Relaxed structures from a DFT study of CH2 adsorbed on Ir(111) precovered with 5.8 I per nm²

They can include metastable forms and reference structures, such as a clean host or a free molecule. Learned potentials proposed many of the starting structures, and made any amorphous part.

A slab (CH2I6Ir96), relaxed in rev-vdW-DF2 with the first 64 atoms held:
105
Lattice="10.9144 0 0 -5.4572 9.4522 0 0 0 27.5" pbc="T T F"
Ir 1.364 0.788 6
Ir 4.093 0.788 6
Ir 6.822 0.788 6
Ir 9.55 0.788 6
Ir 0 3.151 6
Ir 2.729 3.151 6
Ir 5.457 3.151 6
Ir 8.186 3.151 6
Ir -1.364 5.514 6
Ir 1.364 5.514 6
Ir 4.093 5.514 6
Ir 6.822 5.514 6
Ir -2.729 7.877 6
Ir 0 7.877 6
Ir 2.729 7.877 6
Ir 5.457 7.877 6
Ir 0 0 8.228
Ir 2.729 0 8.228
Ir 5.457 0 8.228
Ir 8.186 0 8.228
Ir -1.364 2.363 8.228
Ir 1.364 2.363 8.228
Ir 4.093 2.363 8.228
Ir 6.822 2.363 8.228
Ir -2.729 4.726 8.228
Ir 0 4.726 8.228
Ir 2.729 4.726 8.228
Ir 5.457 4.726 8.228
Ir -4.093 7.089 8.228
Ir -1.364 7.089 8.228
Ir 1.364 7.089 8.228
Ir 4.093 7.089 8.228
Ir 0 1.575 10.456
Ir 2.729 1.575 10.456
Ir 5.457 1.575 10.456
Ir 8.186 1.575 10.456
Ir -1.364 3.938 10.456
Ir 1.364 3.938 10.456
Ir 4.093 3.938 10.456
Ir 6.822 3.938 10.456
Ir -2.729 6.301 10.456
Ir 0 6.301 10.456
Ir 2.729 6.301 10.456
Ir 5.457 6.301 10.456
Ir -4.093 8.665 10.456
Ir -1.364 8.665 10.456
Ir 1.364 8.665 10.456
Ir 4.093 8.665 10.456
Ir 1.364 0.788 12.684
Ir 4.093 0.788 12.684
Ir 6.822 0.788 12.684
Ir 9.55 0.788 12.684
Ir 0 3.151 12.684
Ir 2.729 3.151 12.684
Ir 5.457 3.151 12.684
Ir 8.186 3.151 12.684
Ir -1.364 5.514 12.684
Ir 1.364 5.514 12.684
Ir 4.093 5.514 12.684
Ir 6.822 5.514 12.684
Ir -2.729 7.877 12.684
Ir 0 7.877 12.684
Ir 2.729 7.877 12.684
Ir 5.457 7.877 12.684
Ir 8.183 0.015 14.908
Ir -1.347 2.356 14.899
Ir 1.375 2.364 14.889
Ir 4.087 2.36 14.95
Ir 6.808 2.351 14.904
Ir -2.722 4.732 14.896
Ir 0.001 4.74 14.935
Ir 2.732 4.726 14.897
Ir 5.475 4.714 14.908
Ir -4.092 7.095 14.938
Ir -1.358 7.087 14.887
Ir 1.356 7.078 14.906
Ir 4.099 7.087 14.884
Ir 0.006 9.444 14.946
Ir 5.455 9.444 14.907
Ir -2.711 9.451 14.905
Ir 2.753 6.305 17.017
Ir -0.002 1.588 17.062
Ir 2.741 1.604 17.088
Ir 8.195 1.556 17.074
Ir -1.358 3.928 17.054
Ir 1.393 3.942 17.146
Ir 4.11 3.934 17.114
Ir 6.822 3.936 17.061
Ir -2.729 6.293 17.09
Ir 5.48 6.3 17.111
Ir -4.103 8.636 17.087
Ir -1.332 8.635 17.078
Ir 1.369 8.672 17.096
Ir 4.111 8.665 17.092
Ir 5.444 1.56 17.199
Ir 0.053 6.23 17.345
C 0.918 4.974 18.824
I 1.261 0.813 19.334
I 8.376 3.11 19.339
H 1.729 5.434 19.406
I -1.563 7.165 19.403
I 2.746 8.407 19.433
H 0.17 4.517 19.487
I 4.826 5.139 19.471
I 5.205 1.406 19.873

A slab (CH2I6Ir96), relaxed in rev-vdW-DF2 with the first 64 atoms held:
105
Lattice="10.9144 0 0 -5.4572 9.4522 0 0 0 27.5" pbc="T T F"
Ir 1.364 0.788 6
Ir 4.093 0.788 6
Ir 6.822 0.788 6
Ir 9.55 0.788 6
Ir 0 3.151 6
Ir 2.729 3.151 6
Ir 5.457 3.151 6
Ir 8.186 3.151 6
Ir -1.364 5.514 6
Ir 1.364 5.514 6
Ir 4.093 5.514 6
Ir 6.822 5.514 6
Ir -2.729 7.877 6
Ir 0 7.877 6
Ir 2.729 7.877 6
Ir 5.457 7.877 6
Ir 0 0 8.228
Ir 2.729 0 8.228
Ir 5.457 0 8.228
Ir 8.186 0 8.228
Ir -1.364 2.363 8.228
Ir 1.364 2.363 8.228
Ir 4.093 2.363 8.228
Ir 6.822 2.363 8.228
Ir -2.729 4.726 8.228
Ir 0 4.726 8.228
Ir 2.729 4.726 8.228
Ir 5.457 4.726 8.228
Ir -4.093 7.089 8.228
Ir -1.364 7.089 8.228
Ir 1.364 7.089 8.228
Ir 4.093 7.089 8.228
Ir 0 1.575 10.456
Ir 2.729 1.575 10.456
Ir 5.457 1.575 10.456
Ir 8.186 1.575 10.456
Ir -1.364 3.938 10.456
Ir 1.364 3.938 10.456
Ir 4.093 3.938 10.456
Ir 6.822 3.938 10.456
Ir -2.729 6.301 10.456
Ir 0 6.301 10.456
Ir 2.729 6.301 10.456
Ir 5.457 6.301 10.456
Ir -4.093 8.665 10.456
Ir -1.364 8.665 10.456
Ir 1.364 8.665 10.456
Ir 4.093 8.665 10.456
Ir 1.364 0.788 12.684
Ir 4.093 0.788 12.684
Ir 6.822 0.788 12.684
Ir 9.55 0.788 12.684
Ir 0 3.151 12.684
Ir 2.729 3.151 12.684
Ir 5.457 3.151 12.684
Ir 8.186 3.151 12.684
Ir -1.364 5.514 12.684
Ir 1.364 5.514 12.684
Ir 4.093 5.514 12.684
Ir 6.822 5.514 12.684
Ir -2.729 7.877 12.684
Ir 0 7.877 12.684
Ir 2.729 7.877 12.684
Ir 5.457 7.877 12.684
Ir 2.737 0.005 14.88
Ir -1.355 2.365 14.875
Ir 1.377 2.365 14.908
Ir 4.088 2.353 14.903
Ir 6.824 2.361 14.917
Ir -2.713 4.719 14.897
Ir 0.017 4.734 14.949
Ir 2.73 4.739 14.919
Ir 5.448 4.705 14.902
Ir -4.088 7.088 14.891
Ir -1.358 7.079 14.929
Ir 1.362 7.091 14.909
Ir 4.101 7.084 14.902
Ir 0.028 9.43 14.947
Ir 2.722 9.446 14.9
Ir 5.454 9.45 14.916
Ir 2.744 1.544 17.071
Ir 0.013 1.566 17.076
Ir 8.223 1.593 17.051
Ir -1.338 3.934 17.088
Ir 4.111 3.915 17.102
Ir 6.817 3.901 17.082
Ir 1.389 3.952 17.108
Ir -2.704 6.288 17.071
Ir 2.735 6.311 17.067
Ir 5.449 6.298 17.065
Ir -4.101 8.649 17.077
Ir -1.387 8.638 17.072
Ir 4.138 8.667 17.077
Ir 5.471 1.574 17.158
Ir -0.004 6.305 17.188
Ir 1.32 8.729 17.33
C 6.078 0.605 18.832
I 6.752 5.467 19.326
H 6.866 1.077 19.434
I -1.273 2.369 19.371
I 3.017 7.838 19.366
I -2.944 9.362 19.388
H 5.325 0.13 19.475
I 2.793 3.872 19.48
I -0.251 6.291 19.871

A slab (CH2I6Ir96), relaxed in rev-vdW-DF2 with the first 64 atoms held:
105
Lattice="10.9144 0 0 -5.4572 9.4522 0 0 0 27.5" pbc="T T F"
Ir 1.364 0.788 6
Ir 4.093 0.788 6
Ir 6.822 0.788 6
Ir 9.55 0.788 6
Ir 0 3.151 6
Ir 2.729 3.151 6
Ir 5.457 3.151 6
Ir 8.186 3.151 6
Ir -1.364 5.514 6
Ir 1.364 5.514 6
Ir 4.093 5.514 6
Ir 6.822 5.514 6
Ir -2.729 7.877 6
Ir 0 7.877 6
Ir 2.729 7.877 6
Ir 5.457 7.877 6
Ir 0 0 8.228
Ir 2.729 0 8.228
Ir 5.457 0 8.228
Ir 8.186 0 8.228
Ir -1.364 2.363 8.228
Ir 1.364 2.363 8.228
Ir 4.093 2.363 8.228
Ir 6.822 2.363 8.228
Ir -2.729 4.726 8.228
Ir 0 4.726 8.228
Ir 2.729 4.726 8.228
Ir 5.457 4.726 8.228
Ir -4.093 7.089 8.228
Ir -1.364 7.089 8.228
Ir 1.364 7.089 8.228
Ir 4.093 7.089 8.228
Ir 0 1.575 10.456
Ir 2.729 1.575 10.456
Ir 5.457 1.575 10.456
Ir 8.186 1.575 10.456
Ir -1.364 3.938 10.456
Ir 1.364 3.938 10.456
Ir 4.093 3.938 10.456
Ir 6.822 3.938 10.456
Ir -2.729 6.301 10.456
Ir 0 6.301 10.456
Ir 2.729 6.301 10.456
Ir 5.457 6.301 10.456
Ir -4.093 8.665 10.456
Ir -1.364 8.665 10.456
Ir 1.364 8.665 10.456
Ir 4.093 8.665 10.456
Ir 1.364 0.788 12.684
Ir 4.093 0.788 12.684
Ir 6.822 0.788 12.684
Ir 9.55 0.788 12.684
Ir 0 3.151 12.684
Ir 2.729 3.151 12.684
Ir 5.457 3.151 12.684
Ir 8.186 3.151 12.684
Ir -1.364 5.514 12.684
Ir 1.364 5.514 12.684
Ir 4.093 5.514 12.684
Ir 6.822 5.514 12.684
Ir -2.729 7.877 12.684
Ir 0 7.877 12.684
Ir 2.729 7.877 12.684
Ir 5.457 7.877 12.684
Ir 5.471 0.01 14.898
Ir 8.186 0 14.935
Ir -1.346 2.352 14.922
Ir 1.369 2.355 14.908
Ir 4.094 2.368 14.907
Ir 6.832 2.368 14.922
Ir -2.71 4.709 14.906
Ir 0.004 4.714 14.936
Ir 2.729 4.718 14.882
Ir 5.457 4.723 14.893
Ir -4.094 7.101 14.901
Ir -1.37 7.07 14.907
Ir 1.375 7.084 14.893
Ir 4.096 7.094 14.936
Ir -2.706 9.449 14.906
Ir 5.444 9.451 14.911
Ir -0.032 1.567 17.081
Ir 2.807 1.563 17.079
Ir 1.375 3.927 17.085
Ir 4.116 3.909 17.084
Ir 6.826 3.944 17.053
Ir -2.704 6.306 17.076
Ir -0.003 6.259 17.078
Ir 2.745 6.283 17.077
Ir 5.447 6.326 17.067
Ir -4.077 8.646 17.072
Ir 1.387 8.635 17.057
Ir -1.357 8.665 17.079
Ir 5.496 1.58 17.199
Ir 8.167 1.573 17.197
Ir -1.345 3.908 17.172
Ir 4.077 8.658 17.201
C 6.814 1.619 18.784
I 1.522 0.742 19.297
I 2.768 4.669 19.347
I 6.769 5.639 19.307
I -0.139 7.753 19.342
H 6.862 0.73 19.425
H 6.838 2.535 19.389
I -1.143 3.71 19.842
I 3.894 8.515 19.874

A slab (CH2I6Ir96), relaxed in rev-vdW-DF2 with the first 64 atoms held:
105
Lattice="10.9144 0 0 -5.4572 9.4522 0 0 0 27.5" pbc="T T F"
Ir 1.364 0.788 6
Ir 4.093 0.788 6
Ir 6.822 0.788 6
Ir 9.55 0.788 6
Ir 0 3.151 6
Ir 2.729 3.151 6
Ir 5.457 3.151 6
Ir 8.186 3.151 6
Ir -1.364 5.514 6
Ir 1.364 5.514 6
Ir 4.093 5.514 6
Ir 6.822 5.514 6
Ir -2.729 7.877 6
Ir 0 7.877 6
Ir 2.729 7.877 6
Ir 5.457 7.877 6
Ir 0 0 8.228
Ir 2.729 0 8.228
Ir 5.457 0 8.228
Ir 8.186 0 8.228
Ir -1.364 2.363 8.228
Ir 1.364 2.363 8.228
Ir 4.093 2.363 8.228
Ir 6.822 2.363 8.228
Ir -2.729 4.726 8.228
Ir 0 4.726 8.228
Ir 2.729 4.726 8.228
Ir 5.457 4.726 8.228
Ir -4.093 7.089 8.228
Ir -1.364 7.089 8.228
Ir 1.364 7.089 8.228
Ir 4.093 7.089 8.228
Ir 0 1.575 10.456
Ir 2.729 1.575 10.456
Ir 5.457 1.575 10.456
Ir 8.186 1.575 10.456
Ir -1.364 3.938 10.456
Ir 1.364 3.938 10.456
Ir 4.093 3.938 10.456
Ir 6.822 3.938 10.456
Ir -2.729 6.301 10.456
Ir 0 6.301 10.456
Ir 2.729 6.301 10.456
Ir 5.457 6.301 10.456
Ir -4.093 8.665 10.456
Ir -1.364 8.665 10.456
Ir 1.364 8.665 10.456
Ir 4.093 8.665 10.456
Ir 1.364 0.788 12.684
Ir 4.093 0.788 12.684
Ir 6.822 0.788 12.684
Ir 9.55 0.788 12.684
Ir 0 3.151 12.684
Ir 2.729 3.151 12.684
Ir 5.457 3.151 12.684
Ir 8.186 3.151 12.684
Ir -1.364 5.514 12.684
Ir 1.364 5.514 12.684
Ir 4.093 5.514 12.684
Ir 6.822 5.514 12.684
Ir -2.729 7.877 12.684
Ir 0 7.877 12.684
Ir 2.729 7.877 12.684
Ir 5.457 7.877 12.684
Ir 5.461 0.024 14.944
Ir 8.189 0 14.877
Ir -1.369 2.372 14.925
Ir 1.362 2.362 14.874
Ir 4.097 2.354 14.902
Ir 6.814 2.352 14.903
Ir 0.01 4.731 14.89
Ir 2.736 4.725 14.931
Ir 5.453 4.734 14.911
Ir 8.176 4.717 14.91
Ir -4.077 7.085 14.904
Ir -1.353 7.091 14.889
Ir 1.361 7.084 14.937
Ir 4.088 7.086 14.921
Ir 5.459 9.445 14.908
Ir -2.728 9.451 14.917
Ir -0.006 1.576 17.087
Ir 2.695 1.582 17.055
Ir 8.19 1.585 17.087
Ir -1.368 3.91 17.074
Ir 1.374 3.937 17.074
Ir 6.831 3.933 17.073
Ir 4.084 3.957 17.081
Ir -2.718 6.31 17.064
Ir 0.027 6.315 17.081
Ir 5.476 6.303 17.1
Ir 1.403 8.641 17.078
Ir -4.071 8.653 17.101
Ir -1.357 8.663 17.132
Ir 4.085 8.672 17.068
Ir 2.731 6.286 17.205
Ir 5.42 1.486 17.339
C 4.635 0.18 18.828
I -1.312 5.466 19.324
I 8.289 0.186 19.367
H 3.835 0.617 19.442
I 1.284 2.292 19.378
I 5.542 3.355 19.381
I 6.197 7.529 19.476
H -0.056 9.158 19.456
I 2.627 6.051 19.879

A slab (CH2I6Ir96), relaxed in rev-vdW-DF2 with the first 64 atoms held:
105
Lattice="10.9144 0 0 -5.4572 9.4522 0 0 0 27.5" pbc="T T F"
Ir 1.364 0.788 6
Ir 4.093 0.788 6
Ir 6.822 0.788 6
Ir 9.55 0.788 6
Ir 0 3.151 6
Ir 2.729 3.151 6
Ir 5.457 3.151 6
Ir 8.186 3.151 6
Ir -1.364 5.514 6
Ir 1.364 5.514 6
Ir 4.093 5.514 6
Ir 6.822 5.514 6
Ir -2.729 7.877 6
Ir 0 7.877 6
Ir 2.729 7.877 6
Ir 5.457 7.877 6
Ir 0 0 8.228
Ir 2.729 0 8.228
Ir 5.457 0 8.228
Ir 8.186 0 8.228
Ir -1.364 2.363 8.228
Ir 1.364 2.363 8.228
Ir 4.093 2.363 8.228
Ir 6.822 2.363 8.228
Ir -2.729 4.726 8.228
Ir 0 4.726 8.228
Ir 2.729 4.726 8.228
Ir 5.457 4.726 8.228
Ir -4.093 7.089 8.228
Ir -1.364 7.089 8.228
Ir 1.364 7.089 8.228
Ir 4.093 7.089 8.228
Ir 0 1.575 10.456
Ir 2.729 1.575 10.456
Ir 5.457 1.575 10.456
Ir 8.186 1.575 10.456
Ir -1.364 3.938 10.456
Ir 1.364 3.938 10.456
Ir 4.093 3.938 10.456
Ir 6.822 3.938 10.456
Ir -2.729 6.301 10.456
Ir 0 6.301 10.456
Ir 2.729 6.301 10.456
Ir 5.457 6.301 10.456
Ir -4.093 8.665 10.456
Ir -1.364 8.665 10.456
Ir 1.364 8.665 10.456
Ir 4.093 8.665 10.456
Ir 1.364 0.788 12.684
Ir 4.093 0.788 12.684
Ir 6.822 0.788 12.684
Ir 9.55 0.788 12.684
Ir 0 3.151 12.684
Ir 2.729 3.151 12.684
Ir 5.457 3.151 12.684
Ir 8.186 3.151 12.684
Ir -1.364 5.514 12.684
Ir 1.364 5.514 12.684
Ir 4.093 5.514 12.684
Ir 6.822 5.514 12.684
Ir -2.729 7.877 12.684
Ir 0 7.877 12.684
Ir 2.729 7.877 12.684
Ir 5.457 7.877 12.684
Ir 0.016 0.003 14.921
Ir 2.736 0.011 14.881
Ir 5.452 0.004 14.904
Ir 8.196 0.007 14.887
Ir 1.363 2.381 14.906
Ir 4.111 2.355 14.9
Ir 6.822 2.38 14.915
Ir 0.002 4.724 14.878
Ir 2.736 4.714 14.919
Ir 5.458 4.709 14.944
Ir 8.185 4.725 14.943
Ir -1.36 7.089 14.895
Ir 1.373 7.093 14.922
Ir 4.097 7.08 14.871
Ir 6.817 7.078 14.894
Ir 9.548 2.357 14.951
Ir 2.698 1.568 17.114
Ir 8.218 1.579 17.095
Ir -1.359 3.94 17.099
Ir 1.344 3.951 17.076
Ir -2.725 6.289 17.067
Ir 0.018 6.318 17.085
Ir 2.74 6.314 17.083
Ir 5.46 6.298 17.077
Ir 1.37 8.642 17.069
Ir -4.087 8.698 17.068
Ir -1.338 8.651 17.069
Ir 4.111 8.67 17.062
Ir 0.016 1.564 17.188
Ir 5.465 1.571 17.188
Ir 6.866 3.968 17.203
Ir 4.079 3.969 17.252
C 4.022 2.306 18.391
H 3.957 4.451 18.755
I 0.088 4.859 19.341
I -2.666 7.893 19.317
I 6.906 0.622 19.353
I 4.089 7.188 19.362
H 4.019 2.246 19.487
I 0.113 1.36 19.871
I 6.937 4.169 19.885
